Relaxed surfaces of Ba2Au12Ge7 (P-3)

Miller indices refer to the conventional cell with roughly a = 10.3 Å, c = 4.8 Å. A slab's termination, or an adsorbate's site, needn't be the most stable one. Unless it was free, the lattice is the bulk crystal's, which may come from another functional.

A (3-2-11) slab (48 Au, 8 Ba and 28 Ge atoms), relaxed in r2SCAN with the first 42 atoms held:
84
Lattice="11.2567 0 0 -0.492 13.9947 0 0 0 25.7016" pbc="T T F"
Ge 7.068 4.224 6.425
Ba 5.001 0.987 7.207
Au 3.435 8.924 7.232
Au 10.718 11.674 7.158
Au 9.899 8.788 7.328
Au 4.677 4.371 7.445
Au 7.544 6.71 7.408
Ge 5.282 11.578 7.377
Au 10.442 0.327 7.545
Au 8.121 2.119 7.507
Ge 1.192 13.814 7.515
Au 2.194 3.02 7.568
Au 9.422 4.713 7.627
Ba 1.345 6.183 7.59
Au 2.701 11.718 7.583
Au 6.271 9.286 7.682
Ge 8.306 10.857 7.686
Au 7.433 13.254 7.736
Ge 1.025 9.622 7.766
Ge 4.968 6.969 7.917
Ge 10.943 2.79 8.146
Ge 9.156 7.53 9.389
Au 2.422 1.098 9.745
Au 0.577 11.559 9.749
Ge 3.931 3.494 9.841
Au 5.425 12.605 9.778
Ge 7.782 1.079 9.93
Ba 7.201 4.436 10.046
Au 9.316 10.304 10.109
Ge 0 0 10.232
Au 4.116 6.212 10.199
Au 0.335 8.521 10.189
Au 10.43 5.474 10.274
Au 6.648 7.782 10.264
Au 1.448 3.691 10.355
Ba 3.563 9.558 10.417
Ge 2.983 12.916 10.533
Ge 6.833 10.501 10.622
Au 5.339 1.39 10.685
Au 10.188 2.435 10.714
Au 8.343 12.897 10.718
Ge 1.608 6.465 11.075
Ge 0.08 10.906 12.158
Au 4.639 4.484 12.531
Ge 9.726 4.477 12.638
Ge 5.882 7.001 12.595
Au 3.275 0.99 12.699
Au 8.182 2.172 12.713
Ge 2.247 3.47 12.809
Ba 9.148 7.869 12.784
Au 0.249 13.887 12.762
Au 3.38 6.919 13.023
Au 1.061 8.7 12.996
Au 6.104 9.751 13.016
Au 8.856 11.225 12.976
Au 2.384 12 12.955
Ba 5.816 13.087 13.101
Ge 5.691 2.356 13.251
Ge 9.542 0.014 13.405
Au 0.742 5.727 13.425
Au 11.097 2.496 13.49
Au 7.357 4.973 13.485
Ge 3.913 10.467 14.35
Ge 2.458 0.654 15.21
Ge 8.213 10.495 15.286
Ge 4.618 6.796 15.448
Ge 0.447 7.571 15.434
Au 2.745 8.592 15.405
Au 6.658 8.363 15.531
Au 11.219 0.356 15.575
Au 5.358 4.346 15.61
Ba 0.389 11.206 15.623
Au 3.618 12.794 15.619
Au 5.217 1.495 15.676
Ge 0.451 3.818 15.672
Au 2.908 3.108 15.761
Au 9.923 5.626 15.783
Au 8.233 13.132 15.821
Au 2.269 5.773 15.92
Ge 7.41 5.985 15.905
Au 5.894 11.204 15.909
Au 9.459 8.452 16.04
Ba 8.364 2.527 16.06
Ge 5.885 13.598 16.877

A (3-2-11) slab with CO added as an adsorbate (48 Au, 8 Ba, 1 C, 28 Ge and 1 O atoms), relaxed in r2SCAN with the first 42 atoms held:
86
Lattice="11.2567 0 0 -0.492 13.9947 0 0 0 25.7016" pbc="T T F"
Ge 7.068 4.224 6.425
Ba 5.001 0.987 7.207
Au 3.435 8.924 7.232
Au 10.718 11.674 7.158
Au 9.899 8.788 7.328
Au 4.677 4.371 7.445
Au 7.544 6.71 7.408
Ge 5.282 11.578 7.377
Au 10.442 0.327 7.545
Au 8.121 2.119 7.507
Ge 1.192 13.814 7.515
Au 2.194 3.02 7.568
Au 9.422 4.713 7.627
Ba 1.345 6.183 7.59
Au 2.701 11.718 7.583
Au 6.271 9.286 7.682
Ge 8.306 10.857 7.686
Au 7.433 13.254 7.736
Ge 1.025 9.622 7.766
Ge 4.968 6.969 7.917
Ge 10.943 2.79 8.146
Ge 9.156 7.53 9.389
Au 2.422 1.098 9.745
Au 0.577 11.559 9.749
Ge 3.931 3.494 9.841
Au 5.425 12.605 9.778
Ge 7.782 1.079 9.93
Ba 7.201 4.436 10.046
Au 9.316 10.304 10.109
Ge 0 0 10.232
Au 4.116 6.212 10.199
Au 0.335 8.521 10.189
Au 10.43 5.474 10.274
Au 6.648 7.782 10.264
Au 1.448 3.691 10.355
Ba 3.563 9.558 10.417
Ge 2.983 12.916 10.533
Ge 6.833 10.501 10.622
Au 5.339 1.39 10.685
Au 10.188 2.435 10.714
Au 8.343 12.897 10.718
Ge 1.608 6.465 11.075
Ge 0.102 10.829 12.152
Au 4.672 4.447 12.484
Ge 9.617 4.481 12.63
Ge 5.878 7.045 12.599
Au 3.291 0.964 12.662
Au 8.192 2.157 12.721
Ba 9.118 7.894 12.736
Ge 2.282 3.44 12.818
Au 0.242 13.953 12.757
Au 2.337 11.994 12.945
Au 3.389 6.863 13.001
Au 1.032 8.594 12.994
Au 8.897 11.242 12.98
Au 6.1 9.759 13.056
Ba 5.81 13.071 13.102
Ge 5.708 2.336 13.278
Au 0.743 5.628 13.392
Ge 9.052 13.986 13.417
Au 11.089 2.564 13.49
Au 7.296 5.042 13.575
Ge 3.864 10.451 14.346
Ge 2.41 0.605 15.147
Ge 8.153 10.448 15.241
Au 9.69 5.597 15.293
Ge 4.589 6.744 15.414
Ge 0.396 7.464 15.422
Au 2.704 8.539 15.366
Au 5.285 4.296 15.55
Au 6.615 8.293 15.529
Au 11.161 0.34 15.566
Ba 0.356 11.158 15.639
Au 3.575 12.768 15.625
Au 5.175 1.449 15.672
Au 2.828 3.045 15.714
Ge 0.376 3.857 15.734
Au 8.188 13.102 15.826
Au 2.246 5.719 15.93
Au 5.86 11.206 15.895
Au 9.416 8.402 15.996
Ba 8.315 2.514 16.071
Ge 7.295 5.941 16.202
Ge 5.851 13.575 16.904
C 0.486 12.929 18.125
O 0.527 13.645 18.998

A (3-2-11) slab with CO added as an adsorbate (48 Au, 8 Ba, 1 C, 28 Ge and 1 O atoms), relaxed in r2SCAN with the first 42 atoms held:
86
Lattice="11.2567 0 0 -0.492 13.9947 0 0 0 25.7016" pbc="T T F"
Ge 7.068 4.224 6.425
Ba 5.001 0.987 7.207
Au 3.435 8.924 7.232
Au 10.718 11.674 7.158
Au 9.899 8.788 7.328
Au 4.677 4.371 7.445
Au 7.544 6.71 7.408
Ge 5.282 11.578 7.377
Au 10.442 0.327 7.545
Au 8.121 2.119 7.507
Ge 1.192 13.814 7.515
Au 2.194 3.02 7.568
Au 9.422 4.713 7.627
Ba 1.345 6.183 7.59
Au 2.701 11.718 7.583
Au 6.271 9.286 7.682
Ge 8.306 10.857 7.686
Au 7.433 13.254 7.736
Ge 1.025 9.622 7.766
Ge 4.968 6.969 7.917
Ge 10.943 2.79 8.146
Ge 9.156 7.53 9.389
Au 2.422 1.098 9.745
Au 0.577 11.559 9.749
Ge 3.931 3.494 9.841
Au 5.425 12.605 9.778
Ge 7.782 1.079 9.93
Ba 7.201 4.436 10.046
Au 9.316 10.304 10.109
Ge 0 0 10.232
Au 4.116 6.212 10.199
Au 0.335 8.521 10.189
Au 10.43 5.474 10.274
Au 6.648 7.782 10.264
Au 1.448 3.691 10.355
Ba 3.563 9.558 10.417
Ge 2.983 12.916 10.533
Ge 6.833 10.501 10.622
Au 5.339 1.39 10.685
Au 10.188 2.435 10.714
Au 8.343 12.897 10.718
Ge 1.608 6.465 11.075
Ge 0.012 10.562 12.08
Au 4.658 4.357 12.429
Au 2.158 0.877 12.55
Ge 9.684 4.391 12.567
Ge 5.865 6.891 12.569
Ba 9.071 7.761 12.79
Au 2.218 12.001 12.826
Au 10.66 13.052 12.771
Ge 2.292 3.384 12.866
Au 8.52 2.127 13.004
Au 3.378 6.827 12.995
Au 5.999 9.729 12.996
Au 8.673 10.961 12.961
Au 0.995 8.445 13.058
Ba 5.987 13.137 13.084
Ge 6.004 2.378 13.153
Au 0.795 5.524 13.478
Au 7.295 4.883 13.655
Ge 3.792 10.446 14.161
Au 11.003 3.011 14.347
Ge 9.921 0.472 14.411
Ge 2.353 0.694 15.024
Ge 4.591 6.928 15.333
Au 3.494 12.789 15.309
Au 4.952 1.554 15.375
Au 9.595 5.507 15.388
Au 2.65 8.662 15.398
Ge 8.136 10.506 15.39
Au 5.063 4.409 15.519
Ge 0.392 7.462 15.478
Au 6.624 8.399 15.603
Ba 0.222 11.3 15.552
Au 2.592 3.17 15.674
Au 5.713 11.159 15.835
Au 7.895 13.106 15.868
Au 9.429 8.401 16.021
Au 2.347 5.888 16.109
Ge 7.173 5.972 16.161
Au 0.276 1.175 16.393
Ba 8.013 2.593 16.363
Ge 0.366 4.325 16.545
Ge 5.499 13.645 16.755
C -0.022 0.968 18.32
O 11.142 0.678 19.423

A (3-2-11) slab with CO added as an adsorbate (48 Au, 8 Ba, 1 C, 28 Ge and 1 O atoms), relaxed in r2SCAN with the first 42 atoms held:
86
Lattice="11.2567 0 0 -0.492 13.9947 0 0 0 25.7016" pbc="T T F"
Ge 7.068 4.224 6.425
Ba 5.001 0.987 7.207
Au 3.435 8.924 7.232
Au 10.718 11.674 7.158
Au 9.899 8.788 7.328
Au 4.677 4.371 7.445
Au 7.544 6.71 7.408
Ge 5.282 11.578 7.377
Au 10.442 0.327 7.545
Au 8.121 2.119 7.507
Ge 1.192 13.814 7.515
Au 2.194 3.02 7.568
Au 9.422 4.713 7.627
Ba 1.345 6.183 7.59
Au 2.701 11.718 7.583
Au 6.271 9.286 7.682
Ge 8.306 10.857 7.686
Au 7.433 13.254 7.736
Ge 1.025 9.622 7.766
Ge 4.968 6.969 7.917
Ge 10.943 2.79 8.146
Ge 9.156 7.53 9.389
Au 2.422 1.098 9.745
Au 0.577 11.559 9.749
Ge 3.931 3.494 9.841
Au 5.425 12.605 9.778
Ge 7.782 1.079 9.93
Ba 7.201 4.436 10.046
Au 9.316 10.304 10.109
Ge 0 0 10.232
Au 4.116 6.212 10.199
Au 0.335 8.521 10.189
Au 10.43 5.474 10.274
Au 6.648 7.782 10.264
Au 1.448 3.691 10.355
Ba 3.563 9.558 10.417
Ge 2.983 12.916 10.533
Ge 6.833 10.501 10.622
Au 5.339 1.39 10.685
Au 10.188 2.435 10.714
Au 8.343 12.897 10.718
Ge 1.608 6.465 11.075
Ge -0.032 11.068 12.153
Au 4.62 4.447 12.443
Au 3.211 0.99 12.601
Ge 5.909 6.973 12.582
Ge 9.734 4.504 12.679
Au 8.239 2.181 12.769
Ge 2.17 3.554 12.838
Ba 9.178 7.897 12.763
Au 1.147 8.933 12.914
Au 2.416 11.908 12.935
Au 0.219 13.801 12.867
Au 3.405 6.919 13.003
Au 6.093 9.723 13.024
Au 8.738 11.194 12.989
Ba 5.759 13.067 13.095
Ge 5.743 2.382 13.247
Au 0.736 5.983 13.43
Au 11.115 2.501 13.493
Ge 8.998 13.956 13.473
Au 7.331 4.973 13.557
Ge 3.875 10.34 14.356
Ge 2.388 0.507 15.07
Au 9.758 5.436 15.318
Au 2.52 8.517 15.343
Ge 8.185 10.399 15.317
Ge 4.532 6.823 15.407
Au 5.187 4.343 15.457
Au 6.615 8.294 15.543
Au 11.065 0.478 15.622
Au 5.114 1.388 15.565
Au 2.811 2.952 15.616
Ba 0.307 11.184 15.623
Au 3.542 12.671 15.613
Ge 0.37 7.283 15.711
Au 8.111 13.05 15.801
Ge 0.369 3.633 15.856
Au 5.846 11.12 15.899
Au 2.308 5.603 16.029
Au 9.402 8.297 16.045
Ge 7.315 5.923 16.078
Ba 8.123 2.504 16.209
Ge 5.764 13.528 16.859
C 11.011 1.993 17.155
O 10.332 2.018 18.126

A (0001) slab (36 Au, 6 Ba and 21 Ge atoms), relaxed in r2SCAN with the first 21 atoms held:
63
Lattice="10.1777 0 0 -5.0888 8.8141 0 0 0 29.3288" pbc="T T F"
Ge 0 0 12.709
Ge -0.918 3.417 13.608
Ge 2.589 6.31 13.608
Ge -1.67 7.901 13.608
Ba 5.089 2.938 13.987
Au 1.669 3.938 14.003
Au -2.513 5.4 14.003
Au 0.844 8.291 14.003
Au 1.956 1.07 14.238
Au 8.273 1.159 14.238
Au 5.037 6.585 14.238
Au 0.052 2.229 15.99
Au -3.184 7.655 15.99
Au 3.133 7.744 15.99
Au 4.245 0.523 16.224
Au 7.602 3.414 16.224
Au 3.42 4.877 16.224
Ba 0 5.876 16.241
Ge 6.759 0.913 16.62
Ge 2.5 2.504 16.62
Ge 6.007 5.397 16.62
Ge 0 0 8.113
Ge -1.122 3.483 8.91
Ge 2.633 6.101 8.91
Ge -1.511 8.044 8.91
Ba 5.089 2.938 9.056
Au 1.415 3.895 9.241
Au -2.423 5.641 9.241
Au 1.008 8.092 9.241
Au 1.882 1.05 9.456
Au 8.328 1.105 9.456
Au 5.057 6.66 9.456
Au 4.295 0.525 11.292
Au 0.068 2.298 11.263
Au 7.576 3.457 11.292
Au 3.396 4.832 11.292
Au -3.132 7.607 11.263
Au 3.065 7.724 11.263
Ba 0 5.876 11.493
Ge 6.775 0.998 11.829
Ge 2.566 2.448 11.829
Ge 5.926 5.368 11.829
Ge 0 0 17.613
Ge -0.788 3.34 18.34
Ge 2.59 6.462 18.34
Ge -1.802 7.826 18.34
Ba 5.089 2.938 18.782
Au 1.821 4.024 18.809
Au -2.514 5.225 18.809
Au 0.693 8.379 18.809
Au 1.998 1.107 19.107
Au 8.22 1.177 19.107
Au 5.048 6.53 19.107
Au -0.027 2.424 20.766
Au -2.976 7.626 20.766
Au 3.003 7.578 20.766
Au 4.103 0.794 21.088
Au 7.439 3.156 21.088
Au 3.725 4.864 21.088
Ba 0 5.876 21.16
Ge 6.605 0.671 21.326
Ge 2.367 2.759 21.326
Ge 6.294 5.385 21.326

A (0001) slab (36 Au, 6 Ba and 21 Ge atoms), relaxed in r2SCAN:
63
Lattice="10.1777 0 0 -5.0888 8.8141 0 0 0 28.475" pbc="T T F"
Au -0.02 2.399 8.038
Ba 0 5.876 7.997
Au -3.001 7.632 8.038
Au 3.021 7.598 8.038
Au 4.224 0.573 8.299
Ge 6.785 0.866 8.332
Ge 2.447 2.505 8.332
Au 7.57 3.372 8.299
Au 3.473 4.87 8.299
Ge 6.035 5.443 8.332
Ge 0 0 9.089
Ge -0.949 3.552 10.459
Ge 2.487 6.216 10.459
Ge -1.538 7.86 10.459
Au 2.015 1.061 10.635
Au 8.251 1.215 10.635
Au 5 6.538 10.635
Ba 5.089 2.938 10.684
Au 1.665 3.848 10.781
Au -2.589 5.449 10.781
Au 0.924 8.332 10.781
Au 0.084 1.968 12.518
Au -3.427 7.757 12.518
Au 3.343 7.903 12.518
Au 3.928 0.591 12.998
Au 7.701 3.106 12.998
Au 3.637 5.116 12.998
Ba 0 5.876 13.057
Ge 6.545 0.722 13.184
Ge 2.441 2.785 13.184
Ge 6.28 5.308 13.184
Ge 0 0 14.238
Ge -1.191 3.506 15.291
Ge 2.648 6.029 15.291
Ge -1.457 8.093 15.291
Ba 5.089 2.938 15.418
Au 1.452 3.698 15.477
Au -2.613 5.708 15.477
Au 1.161 8.223 15.477
Au 1.746 0.911 15.957
Au 8.515 1.057 15.957
Au 5.005 6.846 15.957
Au 4.165 0.482 17.694
Au 7.678 3.366 17.694
Au 3.424 4.966 17.694
Au 0.088 2.276 17.84
Ba 0 5.876 17.791
Au -3.162 7.6 17.84
Au 3.074 7.753 17.84
Ge 6.627 0.954 18.016
Ge 2.602 2.598 18.016
Ge 6.038 5.262 18.016
Ge 0 0 19.386
Ge -0.946 3.371 20.143
Ge 2.642 6.309 20.143
Ge -1.696 7.948 20.143
Au 1.616 3.944 20.176
Au -2.481 5.442 20.176
Au 0.865 8.242 20.176
Au 2.068 1.217 20.437
Au 8.09 1.182 20.437
Au 5.109 6.415 20.437
Ba 5.089 2.938 20.478

A (10-10) slab (24 Au, 4 Ba and 14 Ge atoms), relaxed in r2SCAN with the first 19 atoms held:
42
Lattice="4.8091 0 0 0 10.1777 0 0 0 32.3586" pbc="T T F"
Au 1.294 7.602 12.473
Ge 3.911 9.26 12.476
Au 3.515 1.669 12.997
Au 1.294 3.42 13.936
Ge 0.898 6.007 14.456
Au 3.515 7.664 14.459
Ba 1.278 0 14.935
Ge 3.911 2.589 15.37
Au 3.281 5.037 15.644
Au 1.528 6.993 16.714
Au 1.528 3.133 16.804
Ge 3.911 8.507 16.96
Au 3.515 0.844 17.35
Ge 0 5.089 17.873
Au 1.294 9.333 18.397
Ge 0.898 1.67 18.787
Au 3.281 7.045 18.943
Au 3.281 3.184 19.032
Au 1.528 5.14 20.102
Ge 3.169 3.281 7.881
Au 0.687 1.958 8.205
Ge 3.649 0.142 8.421
Au 1.243 9.366 8.703
Au 3.763 5.619 8.816
Au 1.32 4.352 9.563
Ge 1.165 6.97 9.895
Au 3.6 8.201 9.97
Au 3.11 1.995 10.186
Au 1.495 0.049 11.55
Ge 0.856 2.551 11.53
Ba 3.541 5.151 12.027
Ge 0.823 7.558 20.312
Ba 3.524 0.023 20.85
Ge 3.963 4.416 21.146
Au 1.245 2.42 21.26
Au 3.434 6.973 21.782
Au 3.565 2.945 23.159
Ge 1.183 1.469 23.608
Ba 1.195 5.395 23.689
Au 1.185 8.979 23.95
Au 3.594 0.35 24.116
Ge 3.581 7.953 24.098
